Relaxed structures: amorphous La47Sc30Al23 oxide

A learned potential made each cell by melting and quenching, and DFT then relaxed it at 0 K.

A cell of the glass, with its volume free (Al9La19O60Sc12), relaxed in r2SCAN+rVV10:
100
Lattice="11.1508 0 0 0 11.1508 0 0 0 11.1508" pbc="T T T"
O 9.839 9.777 0.03
Sc 1.577 0.476 0.205
O 7.916 6.986 0.439
O 10.751 7.377 0.447
O 4.951 7.509 0.388
O 1.478 9.555 0.43
La 4.149 3.007 0.542
O 8.575 4.075 0.574
O 6.229 1.978 0.738
O 1.941 2.448 0.728
O 10.962 4.822 0.85
La 5.831 10.9 1.408
O 3.938 5.231 1.466
La 9.373 1.317 1.617
La 1.493 6.183 1.805
O 0.413 0.57 1.871
Al 9.616 4.463 1.966
La 9.062 8.421 1.989
O 3.791 9.783 2.122
O 8.116 10.601 2.104
La 6.254 6.169 2.152
O 8.781 5.773 2.793
La 1.354 9.606 2.885
O 3.871 2.405 2.963
O 10.405 3.311 3.037
O 5.902 8.253 3.139
La 1.478 2.258 3.161
O 2.756 7.551 3.326
Al 4.19 8.579 3.407
O 6.018 0.719 3.475
O 5.946 4.152 3.511
O 10.9 7.545 3.529
O 8.192 2.246 3.588
Al 6.431 2.434 3.646
O 1.946 4.771 3.618
O 10.467 10.218 3.893
Sc 3.789 4.089 4.106
O 2.085 0.144 4.289
O 8.504 8.5 4.58
La 8.23 11.065 4.627
Sc 8.828 6.403 4.684
O 6.845 6.477 4.864
Sc 9.631 3.078 4.965
Al 10.379 8.71 4.977
La 4.287 0.578 5.054
O 4.285 9.03 5.157
La 1.388 6.4 5.332
O 2.746 2.837 5.41
Sc 6.382 8.419 5.4
O 6.028 2.468 5.45
O 1.061 8.87 5.494
O 0.103 1.837 5.56
Sc 6.35 4.723 5.602
O 8.613 4.645 5.748
Sc 0.59 10.963 5.656
O 4.408 5.107 5.751
O 6.492 10.436 5.881
O 10.213 7.083 6.087
O 8.631 1.825 6.242
O 0.133 4.365 6.212
Al 1.26 2.985 6.343
O 9.963 10.049 6.361
Al 7.059 2.359 6.895
La 2.813 9.107 7.242
O 4.073 0.125 7.382
O 6.868 8.199 7.419
O 1.447 11.083 7.41
O 6.546 3.95 7.549
O 2.382 6.658 7.472
Sc 9.71 4.897 7.648
La 9.397 8.308 7.887
O 1.85 2.882 7.986
La 3.989 4.322 8.053
La 9.943 0.941 8.156
O 7.051 1.387 8.324
La 6.079 10.433 8.252
Sc 2.823 1.073 8.674
O 9.6 3.249 8.702
O 8.645 10.263 8.732
O 8.546 6.156 8.945
O 11.025 5.545 9.133
O 0.473 8.441 9.089
O 4.261 8.773 9.126
Sc 1.51 6.633 9.234
O 4.214 2.456 9.325
La 6.436 7.319 9.695
O 0.704 1.109 9.756
La 7.27 3.033 9.986
La 0.679 3.472 10.089
O 2.616 4.961 10.059
O 5.253 5.259 10.061
Al 8.442 10.526 10.446
O 3.387 0.019 10.526
O 8.758 1.111 10.56
O 6.836 9.848 10.633
Sc 9.497 5.917 10.763
Al 0.115 8.839 10.758
Al 3.909 6.052 11.019
O 2.504 7.242 10.964
Sc 3.518 9.032 11.02

A cell of the glass, with its volume free (Al9La19O60Sc12), relaxed in r2SCAN+rVV10:
100
Lattice="11.2384 0 0 0 11.2384 0 0 0 11.2384" pbc="T T T"
O 1.944 5.918 0.337
O 5.537 2.092 0.465
Sc 0.56 4.48 0.668
O 7.097 7.747 0.91
O 9.739 4.252 1.037
O 1.65 0.123 1.079
O 4.559 5.17 1.105
O 0.761 8.699 1.114
Sc 9.311 2.278 1.248
La 3.299 9.63 1.211
Al 5.441 6.749 1.367
O 8.111 10.725 1.444
O 5.536 10.194 1.51
Sc 6.425 0.741 1.691
Al 7.056 9.33 1.736
La 10.573 10.676 1.858
La 8.787 6.41 2.063
O 11.204 6.21 2.259
O 7.7 2.203 2.427
O 4.295 7.658 2.389
O 1.111 3.933 2.482
O 10.669 1.704 2.617
La 1.816 1.772 2.606
La 2.67 5.873 2.619
Al 0.286 7.885 2.621
La 5.702 3.672 2.651
O 6.463 5.974 2.824
O 9.918 8.519 2.973
O 3.54 3.597 3.307
O 5.42 1.271 3.398
O 7.169 8.791 3.388
O 1.54 8.037 3.804
O 3.4 10.332 3.794
O 0.783 10.816 3.809
La 10.901 4.35 4.253
O 8.928 5.977 4.359
La 5.028 8.571 4.535
Sc 8.75 8.863 4.646
Al 1.868 9.607 4.709
La 7.499 1.416 4.774
O 8.912 10.833 4.85
Sc 4.233 0.57 4.922
Al 2.797 3.655 4.868
O 6.715 3.863 4.858
O 2.072 5.244 4.91
Sc 6.97 5.85 4.852
O 1.379 2.605 5.055
O 9.549 2.637 5.27
La 11.021 0.674 5.598
O 5.701 10.809 5.757
O 3.954 2.755 5.862
O 5.062 6.228 5.93
O 7.007 7.908 5.868
O 3.044 8.646 5.873
O 2.64 0.38 6.168
O 0.785 9.776 6.24
O 10.728 4.947 6.619
O 9.496 8.695 6.555
Sc 8.67 3.747 6.652
La 2.053 6.689 6.685
O 7.422 5.403 6.959
O 7.412 2.286 7.077
Sc 2.403 2.14 7.16
La 5.49 3.932 7.17
Al 6.082 7.042 7.267
La 7.242 9.929 7.435
La 9.326 6.729 7.575
Al 10.94 9.433 7.589
O 2.304 4.246 7.893
O 4.98 8.531 7.924
La 2.96 10.03 7.853
O 9.741 10.81 7.879
O 0.511 1.974 7.961
O 0.173 7.636 7.966
Sc 0.24 3.966 8.22
O 7.359 7.791 8.476
O 9.375 3.647 8.554
O 3.338 1.311 8.655
O 5.347 6.051 8.684
O 2.723 7.228 9.048
O 0.859 9.887 9.042
La 8.836 1.285 9.086
O 6.612 0.188 9.164
Al 4.425 7.487 9.254
O 5.323 3.17 9.414
Sc 4.916 0.94 9.874
O 11.185 5.01 9.933
La 1.284 0.836 10.166
La 3.364 4.626 10.219
Sc 7.035 6.906 10.233
O 9.072 6.63 10.259
La 0.662 7.505 10.267
O 3.676 10.632 10.348
Sc 9.124 4.598 10.353
Al 6.449 3.335 10.734
O 8.07 2.688 10.792
O 4.979 7.456 10.903
O 7.038 5.001 10.984
O 10.278 1.063 11.075
O 1.834 3.057 11.124

A cell of the glass, with its volume free (Al9La19O60Sc12), relaxed in r2SCAN+rVV10:
100
Lattice="11.2934 0 0 0 11.2934 0 0 0 11.2934" pbc="T T T"
O 10.158 4.644 0.378
O 2.096 5.356 0.627
O 10.996 7.032 0.594
O 10.547 0.88 0.742
Sc 7.293 1.664 0.908
O 6.247 3.353 0.915
Al 1.425 6.935 0.858
La 6.198 9.763 0.866
O 0.35 9.592 1.019
O 2.523 0.298 1.062
O 0.79 2.949 1.181
Al 10.108 8.609 1.22
Sc 2.469 9.419 1.207
Sc 10.059 2.861 1.334
O 8.028 5.907 1.414
Al 6.514 6.797 1.464
O 4.904 6.025 1.611
Al 9.856 5.948 1.655
O 9.124 10.032 1.863
O 3.72 3.192 1.955
O 6.31 0.428 2.105
O 8.558 2.189 2.428
O 1.978 7.638 2.357
O 3.982 9.644 2.503
Sc 5.432 4.097 2.619
O 6.543 8.145 2.557
O 9.827 7.574 2.69
La 4.127 0.768 2.814
La 1.784 4.135 2.904
O 10.747 5.099 3.019
La 10.921 11.209 2.984
La 4.333 7.628 3.84
O 0.125 2.538 3.877
O 5.488 2.531 3.906
O 5.551 5.548 3.968
La 8.203 8.871 4.109
La 0.439 7.346 4.226
La 7.494 1.168 4.312
O 2.468 0.99 4.408
O 0.737 9.567 4.385
O 6.424 10.35 4.626
O 9.348 10.908 4.583
O 2.369 6.222 4.703
Sc 10.008 4.106 4.786
O 8.249 5.105 5.131
Al 1.191 1.985 5.15
Al 6.631 5.793 5.304
O 6.529 7.547 5.498
O 9.224 2.467 5.59
O 2.067 3.39 5.713
La 4.48 2.654 6.016
O 4.085 8.92 6.036
La 2.269 10.371 5.986
O 10.951 5.214 6.33
Sc 6.081 9.389 6.308
O 0.646 0.95 6.479
O 6.544 1.588 6.518
O 5.806 4.744 6.486
O 8.177 9.446 6.831
La 2.222 5.553 6.985
La 9.725 11.289 6.959
La 7.837 3.56 7.093
O 3.709 0.771 7.308
O 1.578 8.744 7.68
O 3.565 3.913 7.873
Al 10.523 5.449 8.071
La 2.015 2.069 8.269
O 8.724 1.516 8.4
O 9.964 7.067 8.434
O 5.87 9.689 8.362
Sc 5.225 5.034 8.459
O 7.08 5.981 8.709
La 3.7 8.895 8.719
La 6.297 0.861 8.773
O 9.46 4.188 8.768
O 3.966 6.668 8.782
O 0.787 5.237 8.917
La 7.866 8.119 8.854
O 6.345 3.222 8.977
O 10.263 10.428 9.181
Al 9.626 2.55 9.465
La 0.146 8.478 9.527
O 2.1 0.169 9.753
O 0.027 2.39 9.764
O 2.438 2.858 10.488
O 4.903 4.85 10.463
La 7.623 4.716 10.611
Sc 0.846 4.249 10.746
O 7.502 0.01 10.836
Al 3.477 0.163 10.82
O 4.827 1.246 10.766
O 9.182 8.709 10.935
O 8.717 2.563 10.972
Sc 4.163 6.519 11.04
O 2.348 7.885 10.969
O 4.083 9.839 10.99
Sc 9.415 10.774 11
O 6.088 7.485 11.138
Sc 4.282 3.157 11.243
Sc 1.043 1.31 11.258

A cell of the glass, with its volume free (Al10La18O60Sc12), relaxed in r2SCAN+rVV10:
100
Lattice="11.2554 0 0 0 11.2554 0 0 0 11.2554" pbc="T T T"
La 4.308 0.909 0.056
La 10.243 8.789 0.083
O 0.079 6.664 0.3
Al 3.956 6.353 0.421
O 6.122 9.869 0.381
La 9.647 5.009 0.51
Al 5.87 4.142 0.606
O 9.035 10.742 0.743
Al 2.755 9.311 0.916
La 1.915 3.702 0.963
O 7.527 4.327 1.169
La 6.769 7.552 1.192
O 3.929 8.027 1.153
O 5.465 2.578 1.343
O 1.134 8.87 1.449
O 5.163 5.498 1.501
O 0.561 0.954 1.597
Sc 7.583 2.23 1.651
O 9.622 2.551 1.676
O 2.669 5.786 1.753
O 3.265 10.726 1.88
Sc 0.997 6.743 2.165
O 0.101 4.82 2.292
O 2.902 2.096 2.436
Al 2.032 0.587 2.533
Al 8.756 10.538 2.514
O 8.484 6.443 2.556
O 7.305 0.459 2.684
O 10.082 9.279 2.69
Al 10.628 1.589 2.751
O 7.641 9.131 2.894
La 5.536 10.209 2.883
O 7.106 2.987 3.534
Sc 7.797 4.85 3.546
Sc 0.616 9.204 3.576
O 9.691 0.416 3.669
O 2.187 7.866 3.694
La 4.75 2.586 3.774
La 4.15 6.472 3.797
Sc 9.071 7.881 3.803
Al 11.111 4.247 3.944
O 11.03 7.23 3.901
O 0.168 2.5 4.012
O 1.537 11.013 4.011
O 5.318 8.604 4.54
O 4.827 0.392 4.64
O 9.471 4.413 4.615
O 6.272 5.541 4.585
La 7.83 1.407 5.03
O 1.115 4.92 4.964
O 3.912 4.291 5.151
Sc 1.091 6.874 5.526
La 3.268 9.615 5.472
O 8.623 8.402 5.721
La 0.368 0.894 5.92
O 3.243 7.183 5.911
O 0.762 8.919 5.878
O 5.982 2.585 6.08
Sc 5.788 4.566 6.298
Sc 2.324 4.026 6.4
Sc 6.682 9.033 6.372
O 7.431 10.967 6.717
O 9.308 1.763 6.883
O 10.831 6.574 6.937
Sc 10.24 8.523 6.949
O 2.475 0.205 6.973
O 0.797 2.92 7.143
La 9.735 4.276 7.058
O 4.876 9.806 7.133
O 10.365 10.556 7.085
O 7.543 4.825 7.191
La 4.889 0.925 7.308
O 2.034 5.576 7.549
Al 8.93 0.159 7.611
Al 3.405 6.683 7.565
O 4.77 5.595 7.929
O 3.467 3.196 8.073
O 6.802 8.103 8.1
O 2.913 7.989 8.603
La 1.502 10.025 8.645
Sc 1.587 2.49 9.049
La 7.222 6.071 9.122
O 11.002 8.484 9.05
Al 4.157 4.41 9.238
La 0.553 6.235 9.23
O 9.605 5.188 9.297
O 8.896 11.106 9.315
O 0.658 0.79 9.369
O 5.579 0.225 9.465
La 4.957 8.992 9.469
O 5.642 4.111 10.129
O 0.359 3.478 10.387
O 3.111 5.315 10.408
O 2.946 2.415 10.552
O 5.418 6.939 10.556
O 2.935 10.068 10.57
Sc 7.372 11.138 10.574
La 10.194 1.38 10.807
O 7.756 1.729 10.994
O 8.473 7.261 11.032

A cell of the glass, with its volume free (Al9La19O60Sc12), relaxed in r2SCAN+rVV10:
100
Lattice="11.2601 0 0 0 11.2601 0 0 0 11.2601" pbc="T T T"
O 8.745 6.601 0.486
La 3.994 6.767 0.763
O 3.821 1.956 1.147
O 7.341 3.044 1.076
O 2.535 4.565 1.095
Al 2.305 2.769 1.293
Sc 10.536 7.264 1.35
La 3.802 10.783 1.337
O 1.603 7.294 1.36
O 10.051 9.358 1.465
O 11.061 5.127 1.564
La 7.396 5.247 1.809
O 10.078 2.167 1.944
La 0.044 0.038 1.979
Al 1.433 5.644 1.966
O 6.467 0.395 2.199
La 7.797 9.695 2.254
O 4.854 8.653 2.471
Sc 8.164 2.019 2.593
O 5.207 5.743 2.645
O 1.663 2.417 2.896
O 7.329 7.513 3.123
O 2.203 10.664 3.145
O 10.686 7.224 3.34
O 9.229 0.115 3.433
Al 5.587 7.324 3.422
O 8.489 4 3.481
O 1.922 5.326 3.609
La 10.964 3.737 3.658
Al 5.918 0.746 3.813
La 3.873 3.767 3.933
O 4.315 1.33 4.128
O 6.989 2.012 4.373
La 9.036 6.913 4.838
La 3.742 9.561 4.811
O 6.203 10.577 4.891
O 4.749 7.47 4.951
Al 9.932 0.433 5.051
La 1.878 1.083 5.066
O 10.751 2.011 5.213
La 1.042 6.865 5.188
Sc 7.403 3.804 5.31
O 7.141 5.731 5.309
O 0.101 10.713 5.404
O 10.624 5.19 5.464
O 2.439 3.334 5.716
O 5.261 3.658 5.926
O 8.666 0.111 6.214
O 7.894 8.546 6.234
Al 7.345 10.199 6.214
O 2.11 8.671 6.273
O 3.62 11.252 6.406
O 10.486 8.102 6.519
La 5.601 1.381 6.73
La 5.976 6.939 6.856
O 8.473 3.432 6.971
Sc 0.4 9.653 7.129
Sc 3.506 3.725 7.386
La 11.11 3.931 7.428
O 1.269 6.144 7.421
Al 9.046 8.215 7.703
O 6.645 10.687 7.769
O 4.108 5.732 7.958
O 4.447 8.593 8.011
O 1.08 0.167 8.143
Sc 2.809 7.398 8.054
O 4.21 2.04 8.298
O 6.591 5.107 8.44
O 9.544 6.601 8.432
La 8.842 0.683 8.513
O 1.904 3.481 8.492
Al 7.679 3.727 8.493
O 9.743 9.649 8.539
La 3.27 10.798 8.596
O 7.485 7.922 8.666
O 1.48 8.764 8.835
O 7.031 2.142 8.874
O 10.45 2.26 9.059
Sc 0.173 6.787 9.069
Al 5.143 5.427 9.382
O 0.127 4.962 9.817
Sc 8.041 6.323 9.83
La 5.968 9.248 9.816
Sc 0.62 1.02 9.896
O 8.466 4.355 9.914
O 2.369 6.594 10.017
Sc 2.079 4.487 10.163
O 4.272 4.271 10.302
O 4.831 0.045 10.42
O 5.872 6.585 10.539
La 5.472 2.221 10.746
O 11.004 7.978 10.7
Sc 9.696 9.582 10.682
O 10.239 0.235 10.764
Sc 1.706 8.641 10.866
O 3.731 8.857 11.067
O 1.237 2.546 11.168
La 10.122 3.497 11.211
O 7.778 9.766 11.172
O 1.625 10.728 11.241

A cell of the glass, with its volume free (Al9La19O60Sc12), relaxed in r2SCAN+rVV10:
100
Lattice="11.3034 0 0 0 11.3034 0 0 0 11.3034" pbc="T T T"
O 2.221 4.773 0.304
La 2.363 2.422 0.421
O 7.696 10.203 0.523
O 8.733 1.37 0.621
Al 0.369 11.071 0.637
La 5.454 11.154 0.625
O 4.676 2.13 0.687
O 8.484 6.833 0.746
O 5.632 7.182 0.941
Sc 6.773 5.483 0.967
Al 8.866 3.008 1.067
O 3.04 7.898 1.074
Sc 3.674 5.882 1.196
Sc 10.11 7.917 1.151
O 7.23 3.564 1.317
O 0.464 9.462 1.338
O 0.173 1.12 1.715
O 3.041 10.895 1.799
O 11.283 6.818 2.222
Al 3.414 9.214 2.2
O 5.113 9.515 2.419
Sc 6.453 8.003 2.544
La 8.711 11.146 2.458
Sc 5.789 2.694 2.553
O 1.829 2.845 2.613
O 9.639 2.966 2.618
O 4.822 4.673 2.575
O 6.58 0.797 2.694
Al 0.038 2.591 2.906
O 7.161 6.03 2.919
O 2.454 5.656 3.047
O 9.818 8.861 3.071
Sc 0.518 8.745 3.271
Al 0.739 5.797 3.358
O 2.598 8.809 3.698
O 7.369 9.397 3.676
La 2.341 0.671 3.824
O 4.317 2.063 3.834
Sc 3.165 3.839 3.809
O 0.076 4.31 3.944
O 5.109 7.233 3.974
La 8.779 4.635 4.106
Al 5.813 5.404 4.055
O 6.52 3.702 4.348
O 0.089 1.639 4.378
Sc 3.169 6.973 4.436
La 5.668 10.812 4.524
O 0.934 7.029 4.704
O 0.515 10.284 4.691
O 9.067 11.159 5.088
Al 10.748 0.272 5.236
O 4.249 5.151 5.244
La 8.766 8.625 5.261
O 2.447 2.967 5.478
O 7.022 6.161 5.461
O 3.454 10.947 5.641
O 9.763 6.185 5.724
O 9.266 3.414 6.083
Sc 5.585 7.368 6.079
La 0.357 3.395 6.24
Al 0.045 6.701 6.239
La 4.913 2.874 6.251
O 3.493 7.581 6.329
O 6.491 9.097 6.322
La 1.972 9.388 6.43
O 6.139 0.781 6.486
O 11.021 0.939 6.83
O 10.951 8.326 6.797
La 8.376 1.525 7.031
O 1.202 5.666 7.145
La 7.983 5.265 7.457
Sc 3.468 5.761 7.552
O 6.802 3.264 7.731
O 5.478 6.311 7.778
O 3.9 3.896 8.21
La 6.038 10.499 8.207
O 8.39 10.56 8.458
O 1.232 9.823 8.566
O 10.077 4.831 8.794
O 8.38 7.293 8.853
La 10.031 8.891 8.869
La 0.379 0.711 8.995
O 9.463 1.87 9.194
O 3.022 6.866 9.269
O 0.681 3.013 9.695
Al 10.221 3.345 9.735
La 1.121 5.521 9.81
O 6.461 0.814 9.863
La 5.737 3.307 9.895
La 5.567 7.17 9.913
O 4.658 9.538 9.958
O 7.276 5.155 10.113
Sc 9.082 5.996 10.322
Sc 8.435 0.235 10.384
O 10.834 7.296 10.527
La 2.413 9.092 10.453
O 10.435 10.74 10.634
O 1.722 0.205 10.837
O 4.916 5.129 11.075
O 9.744 4.053 11.266
